Relaxed structures: LaOBr on PtO2

In the stack, the two sheets are strained by up to about 3% to share a cell.

The stack (Br16La16O46Pt15), relaxed in r2SCAN+rVV10:
93
Lattice="11.3415 0 0 -0.2142 11.3395 0 0 0 24.6322" pbc="T T F"
O 6.561 0.241 7.015
O 3.511 1.002 7.012
O 0.478 1.758 7.022
O 8.785 2.508 7.015
O 5.736 3.274 7.011
O 2.705 4.024 7.024
O 11.01 4.775 7.018
O 7.966 5.542 7.012
O 4.93 6.291 7.024
O 1.895 7.044 7.019
O 10.194 7.806 7.013
O 7.153 8.56 7.023
O 4.121 9.313 7.018
O 1.076 10.071 7.013
O 9.379 10.83 7.022
Pt 5.263 1.513 7.936
Pt 7.488 3.781 7.935
Pt 9.716 6.047 7.941
Pt 0.601 8.314 7.945
Pt 8.903 9.071 7.949
Pt 2.825 10.583 7.942
Pt -0.213 11.338 7.949
Pt 8.303 0.756 7.954
Pt 2.225 2.267 7.954
Pt 10.529 3.023 7.954
Pt 4.451 4.535 7.956
Pt 1.413 5.291 7.954
Pt 6.678 6.804 7.954
Pt 3.638 7.559 7.954
Pt 5.864 9.827 7.954
O 1.749 0.502 8.873
O 10.051 1.267 8.889
O 7.005 2.03 8.862
O 3.975 2.772 8.879
O 0.935 3.536 8.888
O 9.228 4.292 8.867
O 6.205 5.044 8.88
O 3.159 5.804 8.887
O 0.116 6.559 8.877
O 8.433 7.314 8.874
O 5.384 8.071 8.888
O 2.346 8.831 8.878
O 10.656 9.577 8.869
O 7.611 10.338 8.888
O 4.572 11.104 8.869
Br 1.701 1.598 11.893
Br 7.378 1.578 11.91
Br 4.483 4.423 11.884
Br 10.166 4.425 11.897
Br 1.597 7.256 11.881
Br 7.255 7.255 11.892
Br 4.372 10.08 11.893
Br 10.037 10.1 11.902
La 4.534 1.589 13.521
La 10.207 1.589 13.521
La 1.647 4.422 13.52
La 7.318 4.423 13.52
La 4.428 7.258 13.519
La 10.101 7.258 13.52
La 1.541 10.092 13.521
La 7.21 10.092 13.519
O 0.31 0.171 14.763
O 3.144 0.171 14.776
O 5.979 0.171 14.761
O 8.816 0.17 14.778
O 0.257 3.005 14.779
O 3.091 3.004 14.765
O 5.927 3.006 14.774
O 8.762 3.007 14.762
O 0.203 5.842 14.763
O 3.038 5.84 14.777
O 5.873 5.84 14.762
O 8.709 5.841 14.774
O 0.15 8.675 14.775
O 2.983 8.676 14.763
O 5.82 8.675 14.777
O 8.655 8.675 14.761
La 1.698 1.585 16.022
La 7.371 1.588 16.016
La 4.482 4.423 16.018
La 10.154 4.424 16.017
La 1.595 7.256 16.019
La 7.264 7.258 16.017
La 4.376 10.095 16.018
La 10.046 10.092 16.017
Br 4.535 1.588 17.652
Br 10.206 1.588 17.652
Br 1.646 4.422 17.652
Br 7.317 4.422 17.651
Br 4.428 7.258 17.652
Br 10.099 7.258 17.651
Br 1.539 10.092 17.652
Br 7.21 10.093 17.651
